Relaxed surfaces of NbSn2 (Fddd)

Miller indices refer to the conventional cell with roughly a = 5.6 Å, b = 9.9 Å, c = 19.1 Å. A slab's termination, or an adsorbate's site, needn't be the most stable one. Unless it was free, the lattice is the bulk crystal's, which may come from another functional.

A (001) slab (4 Nb and 8 Sn atoms), relaxed in RPBE with the first 5 atoms held:
12
Lattice="5.7601 0 0 2.8795 4.9887 0 0 0 22.8972" pbc="T T F"
Sn 3.585 2.902 10.641
Sn 6.494 4.581 10.641
Sn 0.72 1.247 12.256
Nb 2.16 3.742 13.032
Nb 5.04 3.742 13.117
Sn 2.16 3.742 7.394
Nb 5.04 3.742 8.218
Sn 0.72 1.247 8.251
Nb 3.6 1.247 8.301
Sn 3.6 1.247 13.798
Sn 6.501 2.881 15.584
Sn 3.578 4.602 15.584

A (001) slab (4 Nb and 8 Sn atoms), relaxed in RPBE with the first 6 atoms held:
12
Lattice="5.7601 0 0 2.8795 4.9887 0 0 0 22.8972" pbc="T T F"
Sn 2.16 3.742 6.144
Sn 0.72 1.247 7.001
Nb 5.04 3.742 6.968
Nb 3.6 1.247 7.051
Sn 3.585 2.902 9.391
Sn 6.494 4.581 9.391
Sn 0.72 1.247 11.36
Nb 2.16 3.742 11.788
Nb 5.04 3.742 11.873
Sn 3.6 1.247 12.604
Sn 6.504 2.903 14.415
Sn 3.576 4.58 14.415

A (001) slab (4 Nb and 8 Sn atoms), relaxed in RPBE with the first 6 atoms held:
12
Lattice="5.7601 0 0 2.8795 4.9887 0 0 0 22.8972" pbc="T T F"
Sn 6.501 2.881 6.063
Sn 3.578 4.602 6.063
Sn 3.6 1.247 7.85
Nb 5.04 3.742 8.531
Nb 2.16 3.742 8.615
Sn 0.72 1.247 9.391
Sn 3.62 2.893 11.027
Sn 6.459 4.59 11.027
Sn 0.72 1.247 13.436
Nb 3.6 1.247 13.373
Nb 5.04 3.742 13.463
Sn 2.16 3.742 14.277

A (001) slab with OH added as an adsorbate (1 H, 12 Nb, 1 O and 24 Sn atoms), relaxed in RPBE with the first 18 atoms held:
38
Lattice="8.6396 4.9887 0 -0.0011 9.9774 0 0 0 22.8972" pbc="T T F"
Sn 0.741 2.881 6.063
Sn 3.578 4.602 6.063
Sn 3.621 7.869 6.063
Sn 0.698 9.591 6.063
Sn 6.458 9.591 6.063
Sn 6.5 12.858 6.063
Sn 0.719 6.236 7.85
Sn 6.479 6.236 7.85
Sn 3.599 11.225 7.85
Nb 5.04 3.742 8.531
Nb 2.159 8.73 8.531
Nb 7.919 8.73 8.531
Nb 2.16 3.742 8.615
Nb 5.039 8.73 8.615
Nb 7.919 13.719 8.615
Sn 0.72 1.247 9.391
Sn 3.599 6.236 9.391
Sn 6.479 11.225 9.391
Sn 3.63 2.849 11.032
Sn 0.715 4.594 11.011
Sn 6.438 4.588 11.007
Sn 0.762 7.886 11.031
Sn 6.443 7.886 11.002
Sn 3.587 9.582 11.067
Sn 0.672 1.286 12.522
Nb 6.484 6.208 13.34
Nb 5.009 3.751 13.438
Nb 0.693 6.247 13.366
Sn 3.566 6.237 13.387
Nb 7.937 8.729 13.393
Nb 3.558 11.224 13.488
Sn 6.466 11.248 13.481
Nb 2.146 8.783 13.56
Sn 2.082 3.716 14.234
Sn 5.11 8.674 14.183
Sn 7.906 13.806 14.228
O 2.414 10.284 15.081
H 1.637 10.736 15.454

A (001) slab with OH added as an adsorbate (1 H, 12 Nb, 1 O and 24 Sn atoms), relaxed in RPBE with the first 18 atoms held:
38
Lattice="8.6396 4.9887 0 -0.0011 9.9774 0 0 0 22.8972" pbc="T T F"
Sn 0.741 2.881 6.063
Sn 3.578 4.602 6.063
Sn 3.621 7.869 6.063
Sn 0.698 9.591 6.063
Sn 6.458 9.591 6.063
Sn 6.5 12.858 6.063
Sn 0.719 6.236 7.85
Sn 6.479 6.236 7.85
Sn 3.599 11.225 7.85
Nb 5.04 3.742 8.531
Nb 2.159 8.73 8.531
Nb 7.919 8.73 8.531
Nb 2.16 3.742 8.615
Nb 5.039 8.73 8.615
Nb 7.919 13.719 8.615
Sn 0.72 1.247 9.391
Sn 3.599 6.236 9.391
Sn 6.479 11.225 9.391
Sn 3.643 2.869 11.018
Sn 0.722 4.59 11.011
Sn 6.435 4.613 11.018
Sn 0.72 7.886 11.014
Sn 6.471 7.911 11.026
Sn 3.605 9.558 11.026
Nb 0.722 6.235 13.337
Sn 3.6 6.23 13.278
Sn 6.484 11.239 13.276
Sn 0.72 1.248 13.398
Nb 6.455 6.155 13.353
Nb 7.875 8.706 13.413
Nb 2.206 8.764 13.415
Nb 3.626 11.308 13.356
Sn 2.059 3.763 14.24
Nb 5.059 3.766 14.17
Sn 5.042 8.732 14.288
Sn 8.032 13.693 14.259
O 4.995 3.771 16.095
H 5.546 4.355 16.64

A (001) slab (12 Nb and 24 Sn atoms), relaxed in RPBE with the first 18 atoms held:
36
Lattice="8.6396 4.9887 0 -0.0011 9.9774 0 0 0 22.8972" pbc="T T F"
Sn 0.741 2.881 6.063
Sn 3.578 4.602 6.063
Sn 3.621 7.869 6.063
Sn 0.698 9.591 6.063
Sn 6.458 9.591 6.063
Sn 6.5 12.858 6.063
Sn 0.719 6.236 7.85
Sn 6.479 6.236 7.85
Sn 3.599 11.225 7.85
Nb 5.04 3.742 8.531
Nb 2.159 8.73 8.531
Nb 7.919 8.73 8.531
Nb 2.16 3.742 8.615
Nb 5.039 8.73 8.615
Nb 7.919 13.719 8.615
Sn 0.72 1.247 9.391
Sn 3.599 6.236 9.391
Sn 6.479 11.225 9.391
Sn 3.618 2.892 11.028
Sn 0.703 4.591 11.028
Sn 6.461 4.591 11.028
Sn 0.736 7.881 11.028
Sn 6.497 7.88 11.028
Sn 3.583 9.58 11.028
Sn 0.72 1.247 13.417
Nb 0.719 6.237 13.371
Sn 3.599 6.236 13.425
Nb 6.479 6.236 13.372
Nb 3.599 11.225 13.371
Sn 6.479 11.225 13.422
Nb 5.04 3.742 13.463
Nb 2.159 8.731 13.461
Nb 7.92 8.731 13.461
Sn 2.159 3.741 14.276
Sn 5.04 8.731 14.274
Sn 7.919 13.72 14.275
